Relaxed surfaces of Sr3WO6 (P21/c)

Miller indices refer to the conventional cell with roughly a = 5.8 Å, b = 6.1 Å, c = 10.2 Å, beta = 124.8°. A slab's termination, or an adsorbate's site, needn't be the most stable one. Unless it was free, the lattice is the bulk crystal's, which may come from another functional.

A (001) slab (24 O, 12 Sr and 4 W atoms), relaxed in r2SCAN with the first 18 atoms held:
40
Lattice="5.8211 0 0 0 6.0713 0 0 0 30.8258" pbc="T T F"
Sr 5.741 2.721 12.109
Sr 2.992 5.757 12.188
O 0.595 0.284 12.422
O 4.857 4.475 13.698
O 4.252 1.05 13.864
W 0.001 0 14.236
Sr 2.911 3.036 14.236
O 1.57 5.021 14.609
O 0.965 1.596 14.775
O 5.227 5.787 16.051
Sr 2.83 0.315 16.285
Sr 0.082 3.35 16.364
O 3.506 2.752 16.597
O 1.947 4.632 17.873
O 1.342 1.986 18.039
Sr 0.001 0 18.412
W 2.911 3.036 18.412
O 4.481 4.086 18.784
O 5.25 5.741 7.771
Sr 3.059 0.301 8.12
Sr 5.67 3.455 8.145
O 3.336 2.757 8.201
O 1.979 4.7 9.581
O 1.209 2.104 9.741
Sr 0.029 0.027 10.043
W 2.848 3.045 10.029
O 4.493 4.023 10.368
O 3.776 1.371 10.475
O 2.349 3.297 11.884
O 3.891 1.422 18.883
O 2.398 3.219 20.26
Sr 5.672 2.847 20.52
Sr 2.989 5.699 20.517
O 0.699 0.477 20.698
O 4.359 1.161 22.003
O 4.527 4.625 22.241
W 0.025 6.014 22.331
O 1.279 4.649 22.41
Sr 2.796 2.835 22.778
O 0.773 1.013 23.546

A (10-1) slab (24 O, 12 Sr and 4 W atoms), relaxed in r2SCAN:
40
Lattice="6.0713 0 0 0 8.3508 0 0 0 26.8137" pbc="T T F"
O 5.529 4.373 7.959
O 2.702 1.783 8.426
O 4.809 0.133 8.514
Sr 3.362 4.24 8.632
O 2.755 6.748 8.73
Sr 0.182 2.307 8.834
Sr 0.21 6.415 8.814
W 3.106 0.162 9.214
O 1.292 0.214 9.929
O 1.333 3.973 10.493
O 4.678 3.436 10.685
O 3.703 0.285 10.948
O 5.611 5.983 11.198
W 6.017 4.196 11.8
Sr 5.98 0.042 11.856
Sr 2.794 2.388 11.983
Sr 3.167 6.357 12.154
O 0.305 2.401 12.494
O 1.391 4.829 13.012
O 4.718 4.521 13.241
O 1.682 8.006 13.573
O 4.427 7.698 13.801
O 3.341 1.775 14.319
Sr 0.132 6.17 14.66
Sr 5.829 1.789 14.83
Sr 2.945 4.134 14.958
W 2.981 8.331 15.013
O 2.576 6.544 15.616
O 0.667 3.891 15.865
O 1.642 0.74 16.128
O 4.369 0.204 16.321
O 4.328 3.962 16.885
W 0.071 4.015 17.6
Sr 3.218 1.869 17.98
Sr 3.245 6.112 17.999
O 5.791 5.779 18.084
Sr 0.326 8.287 18.181
O 1.774 4.043 18.3
O 5.737 2.393 18.388
O 2.493 8.154 18.854

A (011) slab (36 O, 18 Sr and 6 W atoms), relaxed in r2SCAN with the first 22 atoms held:
60
Lattice="5.8211 0 0 -0.0005 10.3246 0 0 0 30.1319" pbc="T T F"
Sr 2.911 1.978 12.611
Sr 0 7.14 12.611
O 4.857 3.26 13.458
Sr 2.992 5.235 13.607
O 3.505 10.226 13.769
O 1.341 8.609 13.998
Sr 0.081 0.443 14.116
O 3.875 7.551 14.092
O 0.595 5.398 14.229
O 1.57 2.844 14.436
W 0 3.763 15.066
W 2.911 8.925 15.066
O 4.252 4.682 15.696
O 5.227 2.129 15.903
Sr 5.74 7.084 16.016
O 1.946 10.299 16.04
O 4.48 9.242 16.134
O 2.316 7.625 16.363
Sr 2.83 2.291 16.525
O 0.965 4.266 16.673
Sr 0 0.386 17.521
Sr 2.911 5.548 17.521
Sr 2.977 8.781 7.843
O 4.522 10.267 8.588
O 3.462 6.838 8.883
Sr 3.075 2.01 8.997
O 4.002 4.159 9.132
O 1.348 5.041 9.12
O 0.727 1.684 9.255
O 1.294 9.317 9.269
Sr 0.019 7.031 9.444
W 2.91 5.358 10.048
W 5.797 0.2 10.096
O 4.404 1.279 10.858
Sr 5.781 3.604 10.881
O 5.128 8.904 10.955
O 4.49 5.751 11.201
O 1.915 6.664 11.198
O 2.418 3.955 11.312
O 1.085 0.52 11.638
Sr 2.789 8.934 11.636
O 4.847 6.654 18.475
O 3.603 3.376 18.64
Sr 2.969 8.773 18.562
O 1.373 1.918 18.865
Sr 0.068 4.133 18.915
O 0.521 8.968 19.092
O 3.767 0.707 19.243
O 1.62 6.529 19.246
W 2.876 2.239 20.038
W 0.064 7.326 20.066
O 4.304 8.209 20.645
O 2.145 3.968 20.688
Sr 5.631 0.133 20.894
O 5.41 5.634 20.976
O 4.486 2.384 21.125
Sr 2.976 6.227 21.175
O 1.821 1.52 21.449
O 1.069 7.853 21.509
Sr 0.423 3.505 22.107

A (11-1) slab (36 O, 18 Sr and 6 W atoms), relaxed in r2SCAN with the first 20 atoms held:
60
Lattice="8.3508 0 0 0.0003 8.411 0 0 0 26.8304" pbc="T T F"
Sr 2.049 2.009 11.926
O 4.714 3.544 11.902
O 0.373 0.151 11.961
Sr 2.128 6.326 12.043
O 7.979 3.524 12.443
Sr 6.224 5.76 12.361
O 3.637 0.131 12.502
Sr 6.303 1.666 12.478
O 5.99 7.851 13.677
O 0.539 5.671 13.895
O 3.803 6.213 13.897
O 1.815 3.235 14.07
W 0 3.852 14.303
Sr 4.176 3.852 14.303
Sr 0.001 8.057 14.303
W 4.176 8.057 14.303
O 6.537 4.468 14.535
O 4.548 1.49 14.709
O 7.813 2.032 14.711
O 2.362 8.264 14.929
O 0.617 4.421 7.779
O 4.738 7.952 7.829
Sr 2.089 6.234 7.911
Sr 2.085 2.605 8.006
Sr 6.165 1.451 8.205
O 7.989 7.995 8.227
O 3.727 4.466 8.256
Sr 6.22 6.128 8.297
O 5.995 3.726 9.402
O 0.589 1.642 9.712
O 3.799 2.161 9.699
O 1.797 7.557 9.896
Sr 8.298 4.046 10.05
W 4.228 4.006 10.072
W 0.002 8.235 10.081
Sr 4.14 8.218 10.112
O 6.539 0.463 10.35
O 4.613 5.845 10.467
O 7.752 6.433 10.461
O 2.372 4.244 10.612
O 4.657 7.607 16.136
O 0.335 4.159 16.193
Sr 2.082 1.851 16.272
Sr 2.145 6.134 16.329
Sr 6.261 1.632 16.55
O 3.376 4.02 16.568
O 7.647 7.872 16.556
Sr 6.396 5.743 16.663
O 0.167 1.51 17.906
O 4.125 1.906 17.896
O 6.025 3.661 18.212
W 4.12 3.798 18.24
W 0.001 8.033 18.247
O 4.364 5.657 18.311
O 0.011 6.146 18.314
O 1.875 7.969 18.303
Sr 0.186 3.776 18.722
Sr 4.274 8.027 18.7
O 6.942 8.251 19.343
O 2.786 3.709 19.427

A (10-2) slab (36 O, 18 Sr and 6 W atoms), relaxed in r2SCAN with the first 26 atoms held:
60
Lattice="6.0713 0 0 0 10.1797 0 0 0 29.7259" pbc="T T F"
O 3.32 2.813 12.475
O 5.787 7.903 12.475
O 1.986 0.461 12.926
Sr 5.757 3.456 12.851
O 1.05 5.551 12.926
Sr 3.35 8.546 12.851
O 4.632 0.671 13.517
O 4.475 5.761 13.517
W 3.036 1.664 14.001
W 0 6.754 14.001
O 1.44 2.658 14.484
O 1.596 7.748 14.484
O 4.086 2.868 15.075
O 5.021 7.958 15.075
Sr 2.721 4.963 15.15
Sr 0.315 10.053 15.15
O 2.752 0.516 15.526
O 0.284 5.606 15.526
Sr 0 3.329 16.388
Sr 3.036 8.419 16.388
O 5.787 1.052 17.251
O 3.32 6.142 17.251
Sr 3.35 1.695 17.626
Sr 5.757 6.785 17.626
O 1.986 3.79 17.701
O 1.05 8.88 17.701
O 3.976 8.834 7.81
Sr 2.849 4.64 7.929
O 0.935 2.654 8.012
O 5.378 5.048 8.212
Sr 5.534 0.519 8.334
O 2.015 7.071 8.515
O 4.278 2.642 8.66
W 5.882 3.566 9.203
W 2.934 8.491 9.223
O 1.404 9.516 9.536
O 1.519 4.41 9.857
Sr 0.026 6.602 10.196
O 3.997 9.881 10.206
Sr 2.617 1.78 10.337
O 0.118 2.064 10.504
O 3.521 7.358 10.594
O 5.103 4.479 10.717
Sr 3.013 5.12 11.622
Sr 6.019 10.169 11.64
O 4.682 4.016 18.239
O 4.446 9.148 18.346
W 6.043 10.108 18.794
W 3.092 4.936 18.86
O 1.612 0.922 19.28
O 1.461 5.837 19.339
Sr 0.448 3.276 19.655
Sr 2.486 8.097 19.667
O 5.063 1.24 19.802
O 4.153 6.189 19.851
O 2.862 3.659 20.236
O 0.304 8.975 20.271
Sr 3.156 1.011 21.115
Sr 5.146 7.556 21.564
O 3.412 8.956 21.716
